Relaxed point defects in MgCa2C3N6 (R-3c)

Each is one defect in a periodic cell, named by the atoms that it adds and removes. Nearby atoms may have rearranged, and its site needn't be the most stable one. Unless it was free, the lattice is the bulk crystal's, which may come from another functional.

One N vacancy (C18Ca12Mg6N35, charge +1), relaxed in r2SCAN+rVV10:
71
Lattice="-3.0493 -1.7605 -9.6733 -9.1479 -5.2815 0 -9.1479 5.2815 0" pbc="T T T"
Mg -9.153 -1.763 -9.659
Ca -9.141 -5.273 -9.641
Ca -12.189 0.022 -9.608
Ca -6.094 -0.003 -9.647
Mg -15.176 -1.617 -9.55
N -11.292 -5.422 -8.513
N -8.195 -3.351 -8.47
N -14.336 -3.339 -8.464
N -17.075 -1.834 -8.52
N -4.908 -1.743 -8.47
N -8.23 -0.104 -8.495
N -11.225 1.938 -8.453
N -11.025 -1.776 -8.402
N -14.307 -0.061 -8.402
C -11.273 -5.332 -7.292
C -17.192 -1.892 -7.293
C -8.245 0.012 -7.268
C -14.178 -3.393 -7.244
C -8.072 -3.424 -7.248
C -11.175 -1.854 -7.186
C -5.015 -1.843 -7.247
C -14.306 0.025 -7.176
C -11.117 1.851 -7.232
N -11.246 -5.239 -6.065
N -17.314 -1.939 -6.071
N -14.022 -3.458 -6.022
N -7.954 -3.504 -6.026
N -11.321 -1.93 -5.96
N -5.124 -1.935 -6.026
N -14.303 0.112 -5.951
N -8.253 0.126 -6.044
N -11.012 1.759 -6.008
Mg -12.109 -3.687 -4.967
Ca -18.271 -0.023 -4.869
Ca -6.102 -0.011 -4.88
Mg -6.101 -3.513 -4.807
Ca -15.277 -1.766 -4.786
Ca -9.145 -1.771 -4.792
Ca -12.176 0.032 -4.82
Mg -9.145 1.745 -4.824
Ca -12.193 3.497 -4.762
N -10.386 -3.555 -3.665
N -3.993 0.227 -3.663
N -7.005 -1.89 -3.624
N -10.103 0.131 -3.582
N -16.194 0.154 -3.635
N -13.382 1.732 -3.591
N -7.272 1.73 -3.633
N -10.034 3.373 -3.633
C -13.254 -1.693 -2.804
C -10.256 -3.606 -2.442
C -7.007 -1.751 -2.401
C -16.318 0.093 -2.413
C -10.242 0.088 -2.362
C -4.116 0.138 -2.44
C -13.248 1.655 -2.372
C -7.177 1.654 -2.408
C -10.038 3.518 -2.411
N -13.192 -1.763 -1.63
N -10.122 -3.647 -1.221
N -7.015 -1.615 -1.179
N -16.432 0.025 -1.192
N -4.242 0.047 -1.222
N -13.115 1.579 -1.151
N -7.072 1.589 -1.185
N -10.053 3.664 -1.189
N -10.379 0.033 -1.139
Mg -9.151 -5.274 -0.012
Ca -9.143 -1.75 -0.027
Ca -3.047 -1.72 -0.027
Ca -6.136 3.518 -0.05

One N vacancy (C18Ca12Mg6N35, charge -1, atomic moments summing to 0.9 μB), loosely relaxed in r2SCAN+rVV10:
71
Lattice="-3.0493 -1.7605 -9.6733 -9.1479 -5.2815 0 -9.1479 5.2815 0" pbc="T T T"
Ca -18.284 -0.027 -9.623
Ca -12.18 0.019 -9.55
N -11.286 -5.404 -8.487
N -14.293 -3.364 -8.454
N -8.204 -3.354 -8.485
N -17.103 -1.836 -8.494
N -4.916 -1.735 -8.51
N -8.232 -0.115 -8.541
N -11.187 1.94 -8.468
N -11.009 -1.801 -8.414
N -14.342 -0.114 -8.394
C -11.278 -5.285 -7.266
C -8.078 -3.418 -7.264
C -17.193 -1.899 -7.265
C -5.036 -1.832 -7.291
C -8.239 -0.001 -7.317
C -14.177 -3.412 -7.229
C -11.145 -1.854 -7.191
C -14.328 -0.018 -7.165
C -11.1 1.817 -7.245
N -5.156 -1.922 -6.069
N -8.237 0.104 -6.09
N -11.263 -5.168 -6.042
N -14.054 -3.473 -6.004
N -7.956 -3.491 -6.043
N -17.291 -1.949 -6.039
N -11.282 -1.909 -5.969
N -11.023 1.69 -6.02
N -14.309 0.091 -5.939
Mg -12.174 -3.595 -4.851
Ca -18.263 -0.038 -4.896
Ca -6.106 0.012 -4.906
Mg -9.141 1.731 -4.872
Mg -6.096 -3.511 -4.831
Ca -9.151 -1.751 -4.811
Ca -12.181 3.472 -4.846
Ca -12.267 -0.09 -4.584
Ca -15.124 -1.764 -4.49
N -10.34 -3.557 -3.665
N -3.991 0.126 -3.669
N -7.016 -1.863 -3.643
N -10.059 0.135 -3.599
N -16.267 0.255 -3.638
N -7.334 1.668 -3.64
N -13.412 1.854 -3.61
N -10.052 3.372 -3.641
C -13.465 -1.494 -2.593
C -10.199 -3.615 -2.443
C -7.013 -1.753 -2.418
C -10.175 0.109 -2.374
C -4.123 0.059 -2.448
C -16.361 0.159 -2.419
C -7.215 1.603 -2.418
C -13.282 1.723 -2.395
C -10.046 3.504 -2.418
N -12.999 -1.615 -1.399
N -10.052 -3.67 -1.225
N -7.014 -1.644 -1.193
N -4.249 -0.012 -1.227
N -16.467 0.072 -1.197
N -10.291 0.078 -1.151
N -7.111 1.529 -1.194
N -13.146 1.622 -1.176
N -10.047 3.638 -1.194
Ca -15.158 -1.762 -0.302
Ca -12.211 -3.448 -0.108
Ca -9.152 -1.747 -0.025
Mg -18.28 -0.002 -0.002
Mg -12.203 -0.034 -0.046
Mg -6.106 0.001 -0.005
Ca -12.181 3.526 -0.016

One N vacancy (C18Ca12Mg6N35, charge -3, atomic moments summing to 0.9 μB), relaxed in r2SCAN+rVV10:
71
Lattice="-3.0493 -1.7605 -9.6733 -9.1479 -5.2815 0 -9.1479 5.2815 0" pbc="T T T"
Ca -12.094 -0.004 -9.664
Ca -15.214 1.743 -9.656
Mg -12.176 3.511 -9.658
Ca -18.259 -0.064 -9.595
N -8.226 -0.133 -8.569
N -11.283 -5.391 -8.473
N -8.199 -3.368 -8.488
N -17.075 -1.888 -8.535
N -4.908 -1.736 -8.487
N -11.224 1.957 -8.468
N -14.237 -3.389 -8.416
N -11.013 -1.835 -8.41
N -14.312 -0.133 -8.389
C -11.291 -5.271 -7.254
C -8.1 -3.414 -7.266
C -17.223 -1.91 -7.309
C -5.044 -1.832 -7.268
C -8.244 -0.019 -7.349
C -14.142 -3.414 -7.186
C -11.141 -1.876 -7.189
C -14.348 -0.029 -7.159
C -11.127 1.835 -7.247
N -17.382 -1.915 -6.088
N -8.252 0.084 -6.119
N -11.288 -5.157 -6.029
N -14.042 -3.455 -5.962
N -8.004 -3.47 -6.04
N -11.268 -1.92 -5.965
N -5.18 -1.921 -6.049
N -11.042 1.71 -6.021
N -14.38 0.086 -5.933
Ca -18.278 -0.034 -4.903
Mg -12.175 -3.563 -4.82
Mg -6.127 -3.521 -4.828
Ca -9.162 -1.709 -4.778
Ca -6.163 0.064 -4.815
Mg -9.063 1.714 -4.807
Ca -12.199 3.471 -4.84
Ca -12.32 -0.113 -4.594
Ca -15.217 -1.835 -4.292
N -3.964 0.142 -3.657
N -10.331 -3.556 -3.645
N -7.04 -1.915 -3.638
N -10.125 0.16 -3.618
N -16.309 0.278 -3.629
N -7.336 1.591 -3.644
N -13.437 1.865 -3.594
N -10.093 3.411 -3.636
C -13.143 -1.378 -2.643
C -10.195 -3.621 -2.424
C -7.005 -1.832 -2.413
C -10.25 0.097 -2.397
C -4.081 0.052 -2.435
C -16.388 0.183 -2.407
C -13.28 1.713 -2.384
C -6.997 2.061 -2.436
C -10.073 3.538 -2.413
N -12.9 -1.702 -1.415
N -10.049 -3.684 -1.206
N -6.978 -1.744 -1.188
N -4.193 -0.052 -1.217
N -10.333 0.043 -1.17
N -16.483 0.131 -1.184
N -7.163 1.472 -1.241
N -13.127 1.614 -1.166
N -10.069 3.667 -1.19
Ca -15.189 -1.866 -0.576
Ca -12.214 -3.438 -0.069
Ca -9.138 -1.734 -0.067
Mg -6.16 0.054 -0.122
Mg -12.187 -0.085 -0.047

One N vacancy (C18Ca12Mg6N35, charge -2, atomic moments summing to 0.4 μB), relaxed in r2SCAN+rVV10:
71
Lattice="-3.0493 -1.7605 -9.6733 -9.1479 -5.2815 0 -9.1479 5.2815 0" pbc="T T T"
Mg -21.316 -1.765 -9.663
Mg -15.221 -1.786 -9.664
Ca -12.092 0.014 -9.653
Ca -15.212 1.756 -9.669
Ca -18.257 -0.048 -9.601
N -8.189 -0.101 -8.556
N -11.277 -5.393 -8.48
N -8.192 -3.351 -8.494
N -17.078 -1.874 -8.529
N -4.9 -1.73 -8.487
N -11.198 1.953 -8.461
N -14.254 -3.377 -8.444
N -10.994 -1.81 -8.404
N -14.312 -0.122 -8.396
C -11.283 -5.283 -7.26
C -8.094 -3.413 -7.271
C -17.223 -1.912 -7.303
C -5.043 -1.827 -7.268
C -8.229 0.002 -7.334
C -14.156 -3.419 -7.214
C -11.145 -1.866 -7.186
C -14.341 -0.023 -7.167
C -11.122 1.814 -7.24
N -17.38 -1.933 -6.083
N -5.186 -1.919 -6.051
N -8.261 0.09 -6.104
N -11.281 -5.178 -6.035
N -14.051 -3.475 -5.99
N -8 -3.485 -6.047
N -11.294 -1.924 -5.964
N -11.059 1.673 -6.014
N -14.363 0.088 -5.941
Mg -12.182 -3.609 -4.853
Ca -18.276 -0.045 -4.897
Mg -6.133 -3.521 -4.829
Ca -9.167 -1.738 -4.794
Ca -6.161 0.062 -4.825
Mg -9.091 1.722 -4.807
Ca -12.205 3.466 -4.839
Ca -12.31 -0.093 -4.67
Ca -15.185 -1.819 -4.365
N -3.976 0.12 -3.665
N -10.359 -3.551 -3.649
N -7.043 -1.898 -3.641
N -10.16 0.107 -3.597
N -16.299 0.269 -3.628
N -7.341 1.656 -3.646
N -13.424 1.822 -3.599
N -10.098 3.388 -3.637
C -13.417 -1.531 -2.576
C -10.209 -3.608 -2.428
C -7.007 -1.802 -2.416
C -10.242 0.083 -2.371
C -4.083 0.057 -2.442
C -16.377 0.171 -2.407
C -13.276 1.713 -2.384
C -6.937 1.993 -2.444
C -10.071 3.527 -2.415
N -12.899 -1.634 -1.438
N -10.048 -3.662 -1.211
N -6.978 -1.704 -1.191
N -4.185 -0.012 -1.219
N -16.472 0.108 -1.184
N -7.128 1.507 -1.232
N -13.119 1.618 -1.168
N -10.057 3.669 -1.193
N -10.322 0.054 -1.146
Ca -15.18 -1.847 -0.485
Ca -12.182 -3.457 -0.059
Mg -6.128 0.06 -0.094
Ca -9.12 -1.73 -0.046

One N vacancy (C18Ca12Mg6N35, atomic moments summing to 0.4 μB), loosely relaxed in r2SCAN+rVV10:
71
Lattice="-3.0493 -1.7605 -9.6733 -9.1479 -5.2815 0 -9.1479 5.2815 0" pbc="T T T"
Mg -15.222 -1.739 -9.641
Ca -18.286 -0.011 -9.619
Ca -12.195 0.009 -9.581
N -11.294 -5.413 -8.499
N -8.199 -3.352 -8.481
N -17.096 -1.845 -8.497
N -4.92 -1.735 -8.491
N -8.239 -0.106 -8.529
N -11.211 1.935 -8.478
N -14.3 -3.354 -8.443
N -11.016 -1.797 -8.42
N -14.343 -0.115 -8.411
C -11.276 -5.311 -7.278
C -8.072 -3.415 -7.259
C -17.177 -1.899 -7.266
C -5.02 -1.836 -7.269
C -8.246 0.009 -7.305
C -11.104 1.846 -7.257
C -14.163 -3.391 -7.22
C -11.145 -1.862 -7.201
C -14.333 -0.014 -7.184
N -11.248 -5.208 -6.052
N -8.243 0.115 -6.078
N -7.949 -3.489 -6.038
N -14.023 -3.445 -5.996
N -17.266 -1.94 -6.04
N -11.272 -1.923 -5.975
N -5.123 -1.929 -6.046
N -14.313 0.097 -5.959
N -11.008 1.75 -6.031
Mg -12.12 -3.637 -4.926
Ca -18.254 -0.023 -4.897
Ca -6.097 0.002 -4.91
Mg -9.128 1.746 -4.859
Mg -6.093 -3.513 -4.827
Ca -9.129 -1.762 -4.792
Ca -12.187 -0.003 -4.791
Ca -12.187 3.497 -4.791
Ca -15.188 -1.761 -4.571
N -10.362 -3.549 -3.664
N -3.99 0.205 -3.666
N -6.987 -1.869 -3.64
N -10.088 0.141 -3.607
N -16.235 0.229 -3.636
N -13.38 1.746 -3.604
N -7.311 1.671 -3.64
N -10.036 3.379 -3.639
C -13.609 -1.671 -2.514
C -10.234 -3.609 -2.441
C -6.992 -1.754 -2.415
C -16.348 0.146 -2.415
C -10.213 0.098 -2.384
C -4.115 0.119 -2.443
C -7.212 1.605 -2.416
C -13.258 1.672 -2.382
C -10.042 3.512 -2.416
N -13.036 -1.617 -1.433
N -10.096 -3.664 -1.221
N -7.005 -1.641 -1.191
N -10.334 0.049 -1.161
N -4.238 0.028 -1.224
N -16.466 0.071 -1.195
N -7.117 1.533 -1.192
N -13.131 1.599 -1.162
N -10.057 3.647 -1.193
Ca -15.233 -1.767 -0.214
Mg -9.149 -5.275 -0.012
Ca -12.204 -3.475 -0.025
Ca -9.141 -1.752 -0.042
Ca -3.047 -1.74 -0.019
Mg -6.105 -0.004 0
